Relaxed structures from a DFT study of an O vacancy holding one H in amorphous In-Ga-Zn oxide (In:Ga:Zn = 1:2:1)

They can include metastable forms and reference structures, such as a clean host or a free molecule. Learned potentials proposed many of the starting structures, and made any amorphous part.

A periodic cell (Ga36HIn18O98Zn18, charge +1), relaxed in r2SCAN:
171
Lattice="13.0226 0 0 0 13.0226 0 0 0 13.0226" pbc="T T T"
O 5.215 4.811 0.023
Zn 7.013 1.563 0.246
O 0.805 12.089 0.197
Ga 2.593 8.158 0.444
O 6.552 9.173 0.458
O 2.195 6.375 0.616
Ga 5.998 7.404 0.625
Zn 9 6.913 0.663
O 4.039 10.998 0.729
O 10.891 2.924 0.791
O 7.338 3.57 0.89
Ga 10.878 9.076 0.925
O 5.986 12.982 1.02
Zn 2.174 11.139 1.255
O 8.634 1.18 1.439
O 11.994 7.653 1.528
O 9.891 5.401 1.576
O 1.798 9.272 1.574
In 12.294 12.198 1.632
O 4.564 2.42 1.686
O 9.3 8.53 1.763
In 5.928 10.805 1.78
In 9.135 3.211 2.018
O 11.818 10.277 1.956
In 5.602 4.409 2.069
O 8.06 11.36 2.149
Zn 12.416 2.881 2.268
Ga 11.461 6.097 2.318
O 5.796 6.594 2.257
O 12.71 4.766 2.402
In 1.578 5.462 2.372
Zn 5.037 0.628 2.637
O 1.393 2.347 2.638
Zn 0.275 8.61 2.635
O 3.352 4.58 2.681
Ga 8.212 0.064 2.808
O 12.271 0.872 2.919
Ga 8.468 9.691 2.915
Ga 3.181 2.782 2.963
O 1.073 11.93 3.023
O 6.713 9.25 3.201
O 10.685 3.041 3.543
O 5.102 11.724 3.532
Ga 1.167 0.759 3.573
O 1.14 7.039 3.565
Ga 5.697 7.819 3.686
O 6.771 0.79 3.766
O 3.452 1.14 3.807
O 8.074 3.911 3.763
O 4.071 8.686 3.779
O 9.647 0.079 4.028
O 5.29 3.688 4.02
Ga 10.976 1.349 4.234
O 11.105 6.425 4.181
Zn 3.755 10.584 4.337
O 9.525 9.809 4.398
O 12.572 9.163 4.466
Ga 0.353 10.853 4.462
Zn 10.764 8.385 4.586
In 9.694 4.821 4.711
In 2.612 7.725 4.888
In 6.838 2.644 4.976
O 5.92 6.686 5.095
O 1.972 10.182 5.09
Ga 5.952 12.454 5.09
Ga 4.956 5.096 5.191
Zn 12.855 6.022 5.311
O 1.249 0.727 5.403
In 9.725 11.586 5.442
O 0.643 4.243 5.5
O 3.262 5.645 5.511
O 12.13 11.711 5.509
O 7.489 11.67 5.73
In 3.316 0.849 5.932
O 11.647 1.342 5.916
O 4.076 11.866 5.987
O 8.908 6.28 6.06
O 5.624 1.018 6.152
O 1.062 7.269 6.218
Zn 12.271 3.172 6.293
O 10.396 3.747 6.282
Ga 2.227 4.349 6.397
O 8.065 2.059 6.54
Zn 12.823 8.753 6.472
Ga 12.877 0.046 6.616
O 3.304 2.848 6.612
O 6.025 4.367 6.551
Zn 7.094 6.097 6.63
O 3.543 8.62 6.693
O 10.829 8.582 6.775
In 2.582 10.614 7.108
O 11.848 6.054 7.154
Ga 10.216 6.797 7.247
Ga 9.458 2.852 7.508
Zn 7.14 10.919 7.485
O 10.132 11.561 7.493
Ga 6.946 0.999 7.586
O 1.378 12.339 7.563
Zn 4.88 3.274 7.732
Ga 4.981 8.416 7.83
O 8.338 9.46 7.933
In 2.074 7.43 8.032
O 0.853 9.351 7.994
Ga 10.127 9.801 8.022
O 2.108 5.178 8.094
O 6.427 7.308 8.056
O 12.473 3.304 8.191
O 5.478 10.154 8.197
O 12.188 0.316 8.451
O 7.323 12.529 8.523
O 9.424 1.421 8.697
O 6.08 2.061 8.786
In 12.864 5.23 8.839
Ga 10.414 12.908 8.805
O 9.136 4.004 8.937
O 9.194 6.843 8.871
Ga 7.813 8.071 8.971
O 3.816 7.82 9.119
O 2.853 10.964 9.221
Ga 1.258 12.027 9.391
O 4.1 3.53 9.555
O 0.817 6.985 9.621
O 10.817 9.274 9.638
In 12.832 2.011 9.685
Ga 4.59 10.783 9.702
Ga 2.675 4.611 9.817
Ga 9.65 5.402 9.993
In 12.978 8.921 9.964
O 11.389 5.826 10.22
O 1.028 3.884 10.315
O 1.203 0.567 10.44
Ga 5.53 2.75 10.395
O 0.19 10.945 10.422
O 10.177 12.149 10.447
Zn 6.995 12.746 10.369
In 8.923 2.583 10.5
O 5.067 12.327 10.536
O 8.023 8.713 10.727
O 11.045 2.207 10.906
O 6.992 3.722 10.861
O 3.369 5.947 10.929
Ga 3.94 7.827 10.925
O 5.117 9.386 10.881
Ga 9.838 8.977 11.173
H 1.67 7.745 11.294
Zn 11.735 11.5 11.419
O 8.045 0.987 11.586
Ga 12.122 6.906 11.649
O 2.242 8.483 11.596
O 9.191 4.647 11.667
Ga 6.745 9.667 11.729
O 7.374 11.37 11.8
O 5.258 1.839 11.985
Ga 1.301 0.573 12.301
Zn 0.724 3.956 12.254
O 10.353 7.613 12.329
In 9.152 12.281 12.339
Ga 7.156 4.691 12.393
O 10.346 10.273 12.449
In 4.625 12.591 12.505
Ga 11.429 1.683 12.604
O 0.227 2.02 12.692
O 2.644 3.79 12.719
O 12.497 5.371 12.65
Ga 3.528 5.453 12.696
Zn 10.748 4.639 12.826
O 7.354 6.499 12.781
O 4.337 7.55 12.82
O 2.985 0.802 12.934
Ga 3.832 2.456 13.008
O 11.094 12.913 12.99

A periodic cell (Ga36HIn18O98Zn18, charge +1), relaxed in HSE06:
171
Lattice="13.0226 0 0 0 13.0226 0 0 0 13.0226" pbc="T T T"
O 5.21 4.813 0.018
O 0.802 12.109 0.198
Zn 7.039 1.567 0.255
Ga 2.578 8.134 0.409
O 6.522 9.189 0.453
O 2.215 6.356 0.619
Ga 5.983 7.417 0.627
Zn 8.999 6.911 0.682
O 10.886 2.924 0.794
O 4.05 11.036 0.752
O 7.335 3.592 0.912
Ga 10.868 9.063 0.912
O 5.995 12.993 1.016
Zn 2.169 11.128 1.228
O 8.628 1.222 1.486
O 11.974 7.648 1.55
O 1.792 9.264 1.518
O 9.906 5.402 1.589
In 12.28 12.179 1.606
O 4.537 2.42 1.663
O 9.285 8.55 1.751
In 5.927 10.817 1.795
O 11.807 10.271 1.923
In 9.14 3.23 2.038
In 5.554 4.413 2.05
O 8.039 11.37 2.188
Zn 12.405 2.892 2.279
Ga 11.475 6.086 2.337
O 5.744 6.605 2.25
O 12.744 4.778 2.39
In 1.6 5.489 2.389
Zn 5.061 0.644 2.642
O 1.357 2.275 2.635
Zn 0.28 8.613 2.614
O 3.32 4.528 2.704
Ga 8.215 0.076 2.821
O 12.232 0.825 2.909
Ga 3.129 2.735 2.918
Ga 8.459 9.695 2.917
O 1.04 11.903 3.019
O 6.708 9.241 3.183
O 10.716 3.036 3.541
O 1.196 7.082 3.539
O 5.116 11.729 3.548
Ga 1.08 0.715 3.58
Ga 5.687 7.825 3.683
O 6.779 0.803 3.781
O 3.508 1.166 3.811
O 8.136 3.895 3.802
O 4.074 8.698 3.818
O 5.362 3.741 4.002
O 9.629 0.086 4.062
Ga 10.967 1.343 4.23
O 11.116 6.407 4.198
O 9.517 9.803 4.397
Zn 3.769 10.59 4.375
O 12.575 9.16 4.461
Ga 0.349 10.847 4.471
Zn 10.774 8.39 4.595
In 9.717 4.82 4.745
In 2.617 7.731 4.904
In 6.852 2.657 4.97
O 5.93 6.701 5.09
O 1.963 10.191 5.11
Ga 5.967 12.468 5.087
Ga 4.973 5.11 5.184
O 1.27 0.672 5.393
Zn 12.839 6.002 5.375
In 9.7 11.574 5.438
O 0.649 4.239 5.518
O 3.274 5.645 5.495
O 12.123 11.698 5.512
O 7.484 11.662 5.735
In 3.33 0.862 5.897
O 11.696 1.34 5.881
O 4.061 11.881 6.001
O 5.629 1.018 6.149
O 8.92 6.266 6.084
O 1.064 7.269 6.217
Zn 12.28 3.157 6.319
O 10.398 3.718 6.292
Ga 2.243 4.354 6.391
Zn 12.834 8.761 6.477
Ga 12.875 0.026 6.612
O 8.039 2.085 6.557
O 3.298 2.84 6.612
O 6.015 4.382 6.554
Zn 7.091 6.112 6.63
O 3.534 8.63 6.706
O 10.831 8.58 6.785
In 2.573 10.624 7.112
O 11.838 6.049 7.186
Ga 10.216 6.806 7.268
Ga 9.432 2.865 7.52
Zn 7.139 10.927 7.499
O 10.121 11.559 7.476
Ga 6.926 1.011 7.587
O 1.338 12.303 7.578
Zn 4.873 3.281 7.731
Ga 4.975 8.425 7.835
In 2.071 7.433 8.033
O 0.855 9.331 8.015
O 8.341 9.467 7.951
Ga 10.126 9.806 8.023
O 2.125 5.184 8.081
O 6.429 7.329 8.055
O 12.49 3.314 8.211
O 5.474 10.158 8.202
O 12.166 0.343 8.425
O 7.313 12.547 8.522
O 9.419 1.431 8.701
O 6.065 2.062 8.792
Ga 10.406 12.92 8.773
In 12.869 5.229 8.859
O 9.189 6.843 8.882
O 9.133 4.005 8.956
Ga 7.813 8.075 8.978
O 3.816 7.808 9.112
O 2.866 10.98 9.211
Ga 1.262 12.009 9.4
O 4.114 3.554 9.559
O 0.834 6.968 9.616
O 10.814 9.274 9.633
In 12.813 2.002 9.68
Ga 4.591 10.78 9.708
Ga 2.678 4.619 9.8
Ga 9.65 5.404 10.003
In 12.973 8.898 9.979
O 11.384 5.833 10.216
O 1.042 3.883 10.303
O 1.164 0.556 10.433
Ga 5.54 2.772 10.394
O 0.211 10.916 10.426
O 10.209 12.147 10.409
Zn 6.978 12.755 10.37
In 8.932 2.586 10.508
O 5.067 12.303 10.569
O 8.025 8.702 10.735
O 11.041 2.204 10.912
O 7.008 3.718 10.882
O 3.378 5.944 10.918
Ga 3.947 7.82 10.913
O 5.128 9.375 10.867
H 1.68 7.72 11.236
Ga 9.841 8.965 11.167
Zn 11.744 11.472 11.394
O 8.068 0.985 11.588
Ga 12.12 6.913 11.645
O 2.24 8.452 11.567
O 9.194 4.659 11.674
Ga 6.747 9.667 11.727
O 7.405 11.357 11.771
O 5.268 1.847 11.972
Zn 0.728 3.958 12.236
Ga 1.292 0.582 12.29
O 10.353 7.623 12.345
In 9.18 12.265 12.258
Ga 7.164 4.695 12.41
O 10.351 10.271 12.424
In 4.628 12.605 12.522
Ga 11.423 1.684 12.61
O 12.497 5.376 12.63
O 0.218 2.022 12.678
O 2.651 3.786 12.702
Ga 3.528 5.444 12.675
Zn 10.753 4.642 12.838
O 7.345 6.5 12.812
O 4.332 7.554 12.803
O 2.985 0.81 12.88
Ga 3.837 2.455 12.978
O 11.076 12.916 12.981

A periodic cell (Ga36HIn18O98Zn18, charge +1), relaxed in r2SCAN:
171
Lattice="13.0226 0 0 0 13.0226 0 0 0 13.0226" pbc="T T T"
O 11.029 12.913 0.154
Zn 7.079 1.546 0.295
O 0.912 12.119 0.255
O 6.513 9.172 0.447
O 2.158 6.538 0.503
Ga 6.02 7.4 0.571
Zn 9.044 6.854 0.699
O 4.088 11.093 0.758
O 10.91 2.851 0.912
O 7.321 3.57 0.968
Ga 10.898 9.163 1.055
Zn 2.239 10.993 1.145
O 6.029 13.007 1.063
O 1.45 9.28 1.392
O 11.953 7.654 1.534
O 8.626 1.213 1.553
In 12.369 12.172 1.636
O 4.544 2.43 1.734
O 9.915 5.364 1.657
O 9.287 8.522 1.733
In 5.946 10.819 1.786
In 9.125 3.2 2.12
In 5.531 4.418 2.094
In 1.608 5.558 2.221
O 5.707 6.588 2.198
O 11.685 10.355 2.163
O 8.066 11.34 2.198
Zn 12.427 2.896 2.357
Ga 11.475 6.09 2.376
O 12.759 4.797 2.484
O 1.36 2.313 2.647
Zn 5.042 0.648 2.674
O 3.308 4.594 2.726
Zn 0.238 8.602 2.728
Ga 8.205 0.043 2.866
Ga 8.467 9.661 2.94
O 12.27 0.836 2.973
Ga 3.124 2.778 2.956
O 1.073 11.903 3.101
O 6.71 9.219 3.181
Ga 1.145 0.733 3.603
O 10.712 3.024 3.629
O 1.138 7.012 3.583
Ga 5.663 7.806 3.638
O 5.131 11.733 3.553
O 6.771 0.792 3.829
O 3.443 1.162 3.849
O 4.059 8.707 3.752
O 8.1 3.929 3.856
O 9.631 0.034 4.093
O 5.295 3.714 4.061
O 11.124 6.433 4.229
Ga 10.969 1.293 4.257
Zn 3.755 10.614 4.301
O 9.489 9.748 4.456
Ga 0.364 10.823 4.508
O 12.586 9.122 4.551
Zn 10.771 8.379 4.689
In 9.728 4.825 4.78
In 2.608 7.777 4.878
In 6.837 2.655 5.024
O 5.938 6.685 5.054
O 2.009 10.145 5.101
Ga 5.955 12.461 5.135
Ga 4.96 5.114 5.226
Zn 12.929 6.016 5.226
O 1.216 0.814 5.437
O 0.639 4.223 5.545
In 9.716 11.537 5.493
O 3.281 5.671 5.638
O 12.172 11.65 5.604
O 7.49 11.662 5.785
In 3.292 0.861 5.968
O 11.588 1.266 5.968
O 4.086 11.891 5.979
O 8.954 6.306 6.129
O 5.635 1.032 6.207
Zn 12.294 3.07 6.239
O 1.085 7.253 6.225
O 10.463 3.775 6.34
Ga 2.233 4.325 6.403
Ga 12.904 0.029 6.641
O 8.086 2.097 6.595
O 6.038 4.402 6.588
Zn 7.112 6.13 6.606
Zn 12.854 8.721 6.587
O 3.307 2.852 6.69
O 3.616 8.577 6.681
O 10.875 8.593 6.884
In 2.691 10.614 7.112
O 11.906 6.075 7.168
Ga 10.266 6.799 7.32
Ga 9.514 2.86 7.544
O 10.141 11.527 7.539
O 1.492 12.393 7.537
Ga 6.967 1.014 7.621
Zn 7.185 10.925 7.555
Zn 4.906 3.3 7.766
Ga 5.031 8.449 7.857
In 2.189 7.33 7.968
O 1.08 9.329 7.966
O 1.984 5.147 8.143
O 6.474 7.33 8.055
O 8.379 9.472 8.066
O 12.447 3.121 8.163
Ga 10.179 9.789 8.164
O 5.441 10.224 8.151
O 12.248 0.212 8.504
O 7.357 12.554 8.572
O 9.483 1.435 8.734
In 12.848 5.041 8.712
O 6.101 2.095 8.805
Ga 10.43 12.908 8.797
O 9.276 4.029 8.978
O 9.293 6.871 8.97
Ga 7.84 8.034 9.032
O 3.858 7.798 9.122
O 2.883 10.976 9.258
H 0.889 7.204 9.432
Ga 1.325 12.142 9.363
O 4.129 3.572 9.609
Ga 4.638 10.844 9.729
In 12.804 1.939 9.758
O 10.905 9.337 9.793
Ga 2.621 4.528 9.869
Ga 9.784 5.416 10.066
O 11.583 5.873 10.142
In 0.922 9.064 10.097
O 0.947 3.825 10.304
Ga 5.58 2.764 10.419
O 0.327 10.991 10.393
O 10.175 12.127 10.431
Zn 7.063 12.763 10.434
O 1.3 0.624 10.454
In 8.984 2.607 10.551
O 5.129 12.366 10.589
O 8.031 8.617 10.802
O 5.236 9.422 10.797
O 7.043 3.758 10.875
O 2.989 6.013 10.852
Ga 3.955 7.934 10.943
Zn 11.59 10.98 10.949
O 11.068 2.135 10.988
Ga 9.849 8.787 11.207
O 2.49 8.895 11.513
O 8.125 0.99 11.637
O 9.335 4.559 11.657
Ga 6.791 9.682 11.736
Ga 12.039 6.672 11.772
O 7.485 11.355 11.819
O 0.007 8.182 11.86
O 5.34 1.863 12.013
O 10.289 7.284 12.157
Ga 1.366 0.584 12.331
Zn 0.745 3.852 12.28
In 9.26 12.244 12.348
Ga 7.031 4.633 12.462
O 4.628 7.173 12.462
O 10.404 10.096 12.462
In 4.633 12.711 12.548
Ga 3.514 5.593 12.577
Ga 11.43 1.615 12.699
O 0.223 1.971 12.717
O 2.62 3.895 12.756
O 12.493 5.215 12.75
O 3.037 0.975 12.891
O 7.397 6.385 12.885
Ga 3.939 2.646 13.004
Zn 10.727 4.51 12.955
O 5.097 4.566 12.993
Ga 1.561 8.195 12.969

A periodic cell (Ga36HIn18O98Zn18, charge +1), relaxed in HSE06:
171
Lattice="13.0226 0 0 0 13.0226 0 0 0 13.0226" pbc="T T T"
O 11.01 12.92 0.155
Zn 7.095 1.549 0.3
O 0.907 12.131 0.26
O 6.487 9.182 0.441
O 2.18 6.536 0.52
Ga 6.014 7.404 0.571
Zn 9.053 6.849 0.695
O 4.092 11.116 0.772
O 10.9 2.849 0.911
O 7.313 3.583 0.987
Ga 10.888 9.162 1.048
Zn 2.235 10.977 1.113
O 6.029 13.015 1.06
O 1.446 9.27 1.368
O 11.936 7.657 1.547
O 8.616 1.24 1.589
In 12.357 12.158 1.619
O 4.52 2.434 1.717
O 9.928 5.364 1.656
O 9.273 8.536 1.714
In 5.939 10.825 1.798
In 9.127 3.213 2.131
In 5.494 4.42 2.087
O 11.671 10.357 2.142
In 1.628 5.579 2.242
O 5.673 6.591 2.19
O 8.039 11.345 2.233
Zn 12.419 2.907 2.363
Ga 11.483 6.085 2.381
O 12.783 4.81 2.454
Zn 5.062 0.663 2.681
O 1.338 2.265 2.664
O 3.284 4.559 2.74
Zn 0.241 8.596 2.717
Ga 8.203 0.049 2.876
Ga 3.094 2.746 2.935
Ga 8.455 9.658 2.935
O 12.239 0.803 2.962
O 1.044 11.89 3.104
O 6.702 9.206 3.161
Ga 1.07 0.703 3.614
O 10.732 3.017 3.624
O 1.162 7.027 3.589
Ga 5.655 7.803 3.633
O 5.138 11.731 3.565
O 6.776 0.797 3.844
O 4.058 8.701 3.781
O 3.506 1.195 3.862
O 8.147 3.911 3.884
O 9.614 0.036 4.118
O 5.348 3.752 4.051
O 11.125 6.421 4.23
Ga 10.959 1.286 4.253
Zn 3.77 10.608 4.331
O 9.479 9.745 4.449
O 12.593 9.124 4.543
Ga 0.368 10.822 4.518
Zn 10.78 8.39 4.691
In 9.743 4.827 4.802
In 2.608 7.785 4.899
In 6.847 2.661 5.018
O 5.946 6.692 5.048
O 2.008 10.148 5.119
Ga 5.954 12.467 5.136
Ga 4.971 5.124 5.226
Zn 12.931 6.017 5.255
O 1.244 0.767 5.431
In 9.661 11.526 5.489
O 0.644 4.226 5.559
O 3.289 5.669 5.631
O 12.186 11.629 5.626
O 7.471 11.648 5.79
In 3.309 0.877 5.942
O 11.634 1.26 5.935
O 4.077 11.903 5.99
O 8.965 6.296 6.142
O 5.632 1.03 6.204
Zn 12.291 3.067 6.249
O 1.089 7.263 6.236
O 10.448 3.741 6.337
Ga 2.241 4.332 6.404
Ga 12.91 0.011 6.642
O 8.054 2.11 6.611
O 6.03 4.415 6.593
Zn 7.112 6.144 6.605
Zn 12.869 8.745 6.59
O 3.298 2.851 6.697
O 3.613 8.586 6.698
O 10.884 8.591 6.888
In 2.683 10.63 7.118
O 11.899 6.058 7.171
Ga 10.272 6.805 7.325
O 10.122 11.526 7.519
Ga 6.935 1.025 7.628
Ga 9.482 2.866 7.55
Zn 7.179 10.931 7.573
O 1.475 12.378 7.557
Zn 4.896 3.317 7.772
Ga 5.029 8.455 7.869
In 2.193 7.34 7.973
O 1.095 9.331 7.98
O 1.982 5.159 8.141
O 6.478 7.345 8.056
O 8.377 9.47 8.067
O 12.463 3.123 8.167
Ga 10.171 9.792 8.152
O 5.441 10.223 8.167
O 12.23 0.226 8.484
O 7.342 12.571 8.572
O 9.482 1.443 8.737
In 12.856 5.033 8.703
O 6.072 2.097 8.814
Ga 10.423 12.914 8.77
O 9.26 4.027 8.982
O 9.295 6.868 8.969
Ga 7.846 8.033 9.033
O 3.864 7.783 9.125
O 2.897 10.992 9.258
H 0.908 7.211 9.433
Ga 1.336 12.135 9.375
O 4.143 3.615 9.619
In 12.791 1.929 9.743
Ga 4.642 10.845 9.74
O 10.883 9.335 9.78
Ga 2.618 4.54 9.867
Ga 9.793 5.411 10.056
O 11.591 5.874 10.114
In 0.953 9.062 10.102
O 0.954 3.816 10.286
Ga 5.585 2.791 10.422
O 0.34 10.975 10.387
O 10.201 12.123 10.401
Zn 7.056 12.769 10.439
O 1.267 0.617 10.456
In 9.001 2.614 10.559
O 5.135 12.347 10.624
O 8.03 8.611 10.802
O 5.243 9.421 10.796
O 7.053 3.76 10.9
O 2.97 6.02 10.856
Ga 3.966 7.934 10.941
Zn 11.595 10.948 10.917
O 11.076 2.119 10.988
Ga 9.845 8.78 11.201
O 2.503 8.891 11.517
O 8.143 0.995 11.635
O 9.368 4.551 11.638
Ga 12.04 6.665 11.746
Ga 6.796 9.685 11.736
O 0.031 8.156 11.838
O 7.523 11.343 11.797
O 5.336 1.877 12.004
O 10.299 7.281 12.143
Ga 1.355 0.59 12.329
Zn 0.749 3.848 12.259
In 9.287 12.247 12.287
O 4.643 7.158 12.443
O 10.417 10.082 12.445
Ga 7.007 4.636 12.484
Ga 3.512 5.593 12.567
In 4.633 12.721 12.563
Ga 11.43 1.617 12.704
O 0.219 1.972 12.726
O 2.628 3.894 12.732
O 12.496 5.214 12.718
O 3.036 0.974 12.854
O 7.394 6.382 12.904
Ga 3.933 2.641 12.988
Zn 10.738 4.51 12.96
O 5.091 4.573 13
Ga 1.567 8.175 12.96
